Relaxed point defects in MgZn5O6 (P63cm)

Each is one defect in a periodic cell, named by the atoms that it adds and removes. Nearby atoms may have rearranged, and its site needn't be the most stable one. Unless it was free, the lattice is the bulk crystal's, which may come from another functional.

One Mg vacancy (Mg15O96Zn80, charge -2), relaxed in r2SCAN:
191
Lattice="-8.3917 -4.8449 -10.4499 -8.3917 -4.8449 10.4499 -13.9861 4.8449 0" pbc="T T T"
O -16.763 -3.234 -8.477
O -11.202 -3.213 -8.473
O -19.551 -1.623 -8.476
O -13.988 -1.606 -8.468
Zn -20.479 -0.005 -7.858
Zn -12.097 -4.846 -7.836
Zn -14.902 -3.233 -7.828
Zn -9.339 -3.202 -7.845
Zn -17.701 -1.62 -7.832
Zn -12.124 -1.616 -7.817
O -22.38 -0.006 -7.819
O -17.728 -4.847 -5.883
O -12.14 -4.843 -5.857
O -20.501 -3.246 -5.862
O -14.904 -3.243 -5.856
O -17.68 -1.617 -5.858
O -14.932 0.011 -5.869
O -17.685 1.621 -5.873
O -9.37 -3.15 -5.816
O -23.36 -1.698 -5.817
O -12.133 -1.586 -5.847
O -20.42 0.001 -5.824
Mg -22.378 -0.002 -5.529
Zn -11.216 -6.474 -5.222
Mg -13.989 -4.853 -5.231
Zn -22.375 -3.255 -5.227
Zn -16.774 -3.247 -5.231
Zn -11.209 -3.222 -5.212
Zn -5.573 -3.214 -5.232
Zn -19.559 -1.625 -5.226
Zn -13.997 -1.603 -5.229
Zn -8.391 -1.59 -5.221
Mg -16.784 0.008 -5.235
O -8.395 -4.844 -3.421
O -13.99 -8.078 -3.279
O -16.788 -6.474 -3.283
O -19.574 -4.854 -3.276
O -14 -4.849 -3.27
O -16.781 0.002 -3.272
O -11.198 0.014 -3.261
O -13.994 1.623 -3.274
O -16.77 3.233 -3.277
O -11.213 -6.462 -3.239
O -22.375 -3.247 -3.239
O -16.782 -3.244 -3.249
O -11.21 -3.218 -3.228
O -5.58 -3.207 -3.247
O -19.567 -1.624 -3.239
O -13.998 -1.607 -3.246
O -8.391 -1.593 -3.233
Zn -10.224 -4.845 -2.678
Zn -7.473 -3.262 -2.684
Zn -21.465 -1.581 -2.681
Zn -18.636 -6.479 -2.607
Zn -13.084 -6.471 -2.59
Zn -21.431 -4.855 -2.607
Zn -15.863 -4.882 -2.594
Zn -24.251 -3.226 -2.619
Zn -18.647 -3.244 -2.604
Zn -13.078 -3.233 -2.606
Zn -15.866 -1.616 -2.603
Zn -10.264 -1.601 -2.607
Zn -4.629 -1.595 -2.593
Zn -18.648 0.013 -2.627
Zn -13.068 0.027 -2.591
Zn -7.44 0.016 -2.604
Zn -15.847 1.629 -2.603
O -15.773 -7.936 -0.688
O -10.232 -4.837 -0.686
O -7.48 -3.253 -0.693
O -21.463 -1.591 -0.686
O -2.023 -0.006 -0.687
O -12.964 3.076 -0.685
O -13.035 -6.45 -0.63
O -24.241 -6.439 -0.633
O -18.67 -6.427 -0.641
O -26.996 -4.845 -0.647
O -21.43 -4.837 -0.634
O -15.857 -4.825 -0.632
O -13.079 -3.268 -0.632
O -24.238 -3.242 -0.644
O -18.669 -3.243 -0.632
O -15.881 -1.607 -0.633
O -10.27 -1.596 -0.633
O -4.679 -1.626 -0.631
O -18.648 -0.007 -0.649
O -13.059 -0.043 -0.629
O -7.416 -0.001 -0.632
O -15.87 1.575 -0.637
O -10.225 1.596 -0.63
Zn -8.383 -1.619 -0.057
Zn -19.532 -8.093 -0.017
Zn -22.373 -6.454 -0.004
Zn -16.797 -6.503 -0.016
Zn -11.178 -6.451 -0.047
Mg -14.008 -4.879 -0.01
Mg -25.167 -4.839 -0.005
Mg -19.585 -4.846 0.005
Mg -8.397 -4.841 -0.036
Zn -28.003 -3.264 -0.022
Zn -22.369 -3.217 -0.038
Zn -16.795 -3.238 -0.011
Zn -11.198 -3.237 -0.048
Zn -5.614 -3.23 -0.045
Zn -19.601 -1.616 -0.04
Zn -14.005 -1.638 -0.018
Mg -16.802 -0.004 -0.005
Mg -11.205 0.02 -0.017
Mg -5.555 0.004 -0.011
Zn -13.992 1.644 -0.017
Zn -8.375 1.61 -0.017
Zn -16.739 3.236 -0.014
Zn -11.209 3.256 -0.021
O -8.393 -4.838 1.928
O -11.197 -3.231 1.944
O -5.609 -3.235 1.946
O -25.162 -1.61 1.946
O -19.586 -1.621 1.949
O -8.384 -1.611 1.937
O -16.791 -6.438 1.978
O -13.995 -4.857 1.959
O -25.168 -4.842 1.959
O -19.588 -4.843 1.967
O -27.951 -3.226 1.972
O -22.374 -3.226 1.951
O -16.793 -3.227 1.976
O -13.995 -1.635 1.972
O -16.796 -0.01 1.958
O -11.193 0.008 1.954
O -5.578 0.005 1.958
O -13.997 1.585 1.976
O -16.802 3.21 1.977
Zn -14.928 -6.481 2.616
Zn -12.124 -4.852 2.591
Zn -23.309 -4.836 2.611
Zn -17.723 -4.843 2.625
Zn -26.099 -3.22 2.609
Zn -20.517 -3.227 2.613
Zn -14.926 -3.248 2.615
Zn -9.33 -3.219 2.576
Zn -23.304 -1.61 2.59
Zn -17.726 -1.619 2.616
Zn -12.122 -1.611 2.595
Zn -6.518 -1.61 2.591
Zn -20.516 -0.004 2.588
Zn -14.928 -0.018 2.612
Zn -9.324 -0.002 2.592
Zn -17.734 1.607 2.608
Zn -12.134 1.635 2.607
Zn -14.94 3.193 2.602
O -9.318 -3.234 4.543
O -14.91 -6.438 4.593
O -17.733 -4.814 4.598
O -12.13 -4.836 4.562
O -20.509 -3.233 4.578
O -14.91 -3.246 4.588
O -23.301 -1.597 4.553
O -17.715 -1.597 4.584
O -12.113 -1.603 4.569
O -6.528 -1.599 4.562
O -20.534 0 4.552
O -14.937 -0.027 4.586
O -17.741 1.592 4.578
Zn -11.179 -6.443 5.21
Mg -19.585 -4.833 5.227
Mg -13.973 -4.842 5.219
Mg -8.396 -4.838 5.181
Zn -22.378 -3.213 5.212
Zn -16.779 -3.212 5.221
Zn -11.179 -3.226 5.201
Zn -5.621 -3.231 5.209
Zn -19.589 -1.602 5.211
Zn -13.979 -1.622 5.214
Zn -8.395 -1.617 5.203
Mg -16.789 0.007 5.213
Mg -11.184 -0.004 5.209
O -22.375 -0.002 7.118
O -13.972 -4.835 7.181
O -16.783 -3.221 7.202
O -11.175 -3.231 7.166
O -19.581 -1.605 7.175
O -13.977 -1.622 7.196
O -16.779 -0.001 7.175
Zn -15.844 -1.609 7.846
Zn -18.657 0.008 7.834
Zn -10.199 -4.846 7.89
Zn -7.48 -3.28 7.887
Zn -18.662 -3.208 7.857
Zn -13.016 -3.233 7.857
Zn -21.47 -1.569 7.894
O -13.068 -3.211 9.819

One Zn vacancy (Mg16O96Zn79, charge -2), relaxed in r2SCAN:
191
Lattice="-8.3917 -4.8449 -10.4499 -8.3917 -4.8449 10.4499 -13.9861 4.8449 0" pbc="T T T"
Mg -22.353 -0.006 -10.421
O -8.582 -4.848 -8.545
O -16.747 -3.243 -8.475
O -11.216 -3.206 -8.472
O -19.498 -1.769 -8.541
O -13.984 -1.606 -8.477
Zn -12.092 -4.849 -7.849
Zn -9.288 -3.261 -7.839
Zn -14.903 -3.229 -7.831
Zn -23.274 -1.596 -7.846
Zn -17.757 -1.599 -7.838
Zn -12.122 -1.608 -7.829
O -17.724 -4.845 -5.87
O -12.136 -4.842 -5.868
O -20.508 -3.264 -5.855
O -14.9 -3.238 -5.857
O -9.341 -3.213 -5.85
O -23.326 -1.622 -5.857
O -17.686 -1.614 -5.856
O -12.124 -1.589 -5.855
O -14.929 0.008 -5.862
O -17.688 1.619 -5.857
O -20.529 0.008 -5.655
Zn -11.193 -6.46 -5.252
Mg -8.388 -4.841 -5.282
Zn -19.599 -1.581 -5.301
Zn -19.598 1.596 -5.294
Mg -13.983 -4.845 -5.244
Zn -22.368 -3.218 -5.25
Zn -16.779 -3.226 -5.245
Zn -11.193 -3.223 -5.241
Zn -13.992 -1.605 -5.236
Zn -8.386 -1.614 -5.245
Mg -16.794 0.004 -5.241
O -13.996 -8.076 -3.287
O -16.786 -6.462 -3.27
O -11.207 -6.465 -3.265
O -19.577 -4.858 -3.269
O -13.994 -4.844 -3.283
O -8.431 -4.84 -3.267
O -22.384 -3.227 -3.253
O -16.777 -3.243 -3.252
O -2.786 -1.605 -3.265
O -16.79 0.002 -3.269
O -11.199 0.001 -3.274
O -13.992 1.618 -3.264
O -11.212 -3.221 -3.25
O -5.581 -3.193 -3.234
O -19.569 -1.641 -3.239
O -14 -1.61 -3.249
O -8.4 -1.605 -3.248
Zn -18.643 -6.465 -2.602
Zn -13.07 -6.466 -2.617
Zn -15.849 -4.855 -2.608
Zn -21.442 -4.832 -2.617
Zn -10.277 -4.845 -2.62
Zn -24.25 -3.224 -2.614
Zn -18.648 -3.239 -2.614
Zn -13.073 -3.23 -2.608
Zn -7.454 -3.243 -2.649
Zn -21.441 -1.592 -2.65
Zn -15.87 -1.612 -2.611
Zn -10.264 -1.612 -2.606
Zn -4.65 -1.596 -2.611
Zn -18.676 0.005 -2.645
Zn -13.059 0.007 -2.612
Zn -7.458 0.008 -2.617
Zn -15.861 1.618 -2.615
O -15.865 -8.087 -0.665
O -13.066 -6.448 -0.669
O -27.028 -4.849 -0.674
O -7.472 -3.24 -0.656
O -21.458 -1.604 -0.655
O -18.643 -0.001 -0.651
O -1.845 0 -0.669
O -10.258 1.586 -0.668
O -13.061 3.234 -0.667
O -18.653 -6.455 -0.635
O -24.252 -6.45 -0.63
O -15.842 -4.857 -0.637
O -10.261 -4.853 -0.642
O -21.431 -4.847 -0.641
O -18.653 -3.256 -0.634
O -13.076 -3.251 -0.636
O -24.254 -3.249 -0.642
O -15.866 -1.608 -0.637
O -10.276 -1.607 -0.634
O -4.655 -1.593 -0.633
O -13.048 -0.004 -0.641
O -7.442 0.002 -0.642
O -15.858 1.6 -0.644
Zn -19.56 -8.095 0.006
Zn -22.383 -6.46 -0.008
Zn -16.777 -6.484 0.009
Zn -11.217 -6.476 -0.009
Mg -19.581 -4.856 -0.003
Mg -13.991 -4.869 0.01
Mg -25.197 -4.847 0.004
Mg -8.404 -4.845 -0.03
Zn -27.99 -3.261 0.032
Zn -22.382 -3.231 -0.027
Zn -16.781 -3.243 -0.013
Zn -11.2 -3.239 -0.014
Zn -5.594 -3.223 -0.038
Zn -19.585 -1.622 -0.041
Zn -13.992 -1.618 -0.011
Zn -8.397 -1.614 -0.027
Mg -16.792 0.002 -0.018
Mg -11.196 0.01 0.007
Mg -5.59 0.005 -0.006
Zn -13.98 1.629 -0.006
Zn -8.411 1.613 0
Zn -16.759 3.241 -0.001
Zn -11.196 3.245 0.028
O -13.908 -7.938 1.911
O -8.392 -4.838 1.938
O -16.796 -0.011 1.947
O -16.799 -6.441 1.98
O -25.157 -4.848 1.962
O -19.586 -4.836 1.959
O -13.998 -4.823 1.968
O -22.371 -3.228 1.959
O -16.791 -3.228 1.971
O -11.199 -3.247 1.97
O -5.61 -3.231 1.951
O -25.148 -1.613 1.967
O -19.584 -1.615 1.951
O -13.996 -1.62 1.971
O -8.394 -1.613 1.96
O -11.198 -0.039 1.966
O -5.58 0 1.957
O -14.003 1.587 1.967
O -16.811 3.201 1.972
Zn -14.919 -6.516 2.618
Zn -12.138 -4.877 2.602
Zn -23.318 -4.841 2.612
Zn -17.721 -4.849 2.619
Zn -26.153 -3.257 2.612
Zn -20.516 -3.226 2.605
Zn -14.925 -3.234 2.62
Zn -9.334 -3.226 2.595
Zn -23.306 -1.613 2.602
Zn -17.721 -1.618 2.605
Zn -12.129 -1.628 2.619
Zn -6.526 -1.606 2.594
Zn -20.518 -0.002 2.588
Zn -14.927 -0.004 2.611
Zn -9.337 0.02 2.599
Zn -17.729 1.604 2.601
Zn -12.125 1.653 2.612
O -14.917 -6.415 4.6
O -17.735 -4.828 4.592
O -12.129 -4.837 4.582
O -20.507 -3.235 4.577
O -14.913 -3.227 4.594
O -9.314 -3.237 4.571
O -23.292 -1.594 4.575
O -17.713 -1.599 4.577
O -12.118 -1.609 4.594
O -6.523 -1.599 4.569
O -20.526 0.002 4.559
O -14.938 -0.001 4.587
O -17.719 1.596 4.575
Zn -11.187 -6.457 5.199
Mg -19.584 -4.838 5.217
Mg -13.98 -4.834 5.217
Mg -8.387 -4.838 5.197
Zn -22.381 -3.222 5.205
Zn -16.781 -3.222 5.21
Zn -11.184 -3.229 5.203
Zn -5.599 -3.225 5.188
Zn -19.584 -1.607 5.199
Zn -13.987 -1.603 5.216
Zn -8.393 -1.608 5.198
Mg -16.785 0.004 5.212
Mg -11.184 -0.002 5.211
O -13.981 -4.822 7.186
O -8.387 -4.841 7.151
O -16.785 -3.22 7.191
O -11.188 -3.225 7.186
O -19.583 -1.612 7.17
O -13.99 -1.606 7.203
O -16.782 0.001 7.171
Zn -10.245 -4.839 7.827
Zn -18.657 -3.225 7.834
Zn -13.048 -3.216 7.85
Zn -7.461 -3.234 7.835
Zn -21.446 -1.608 7.832
Zn -18.652 0.007 7.826
Zn -15.858 -1.608 7.852
O -13.051 -3.235 9.819
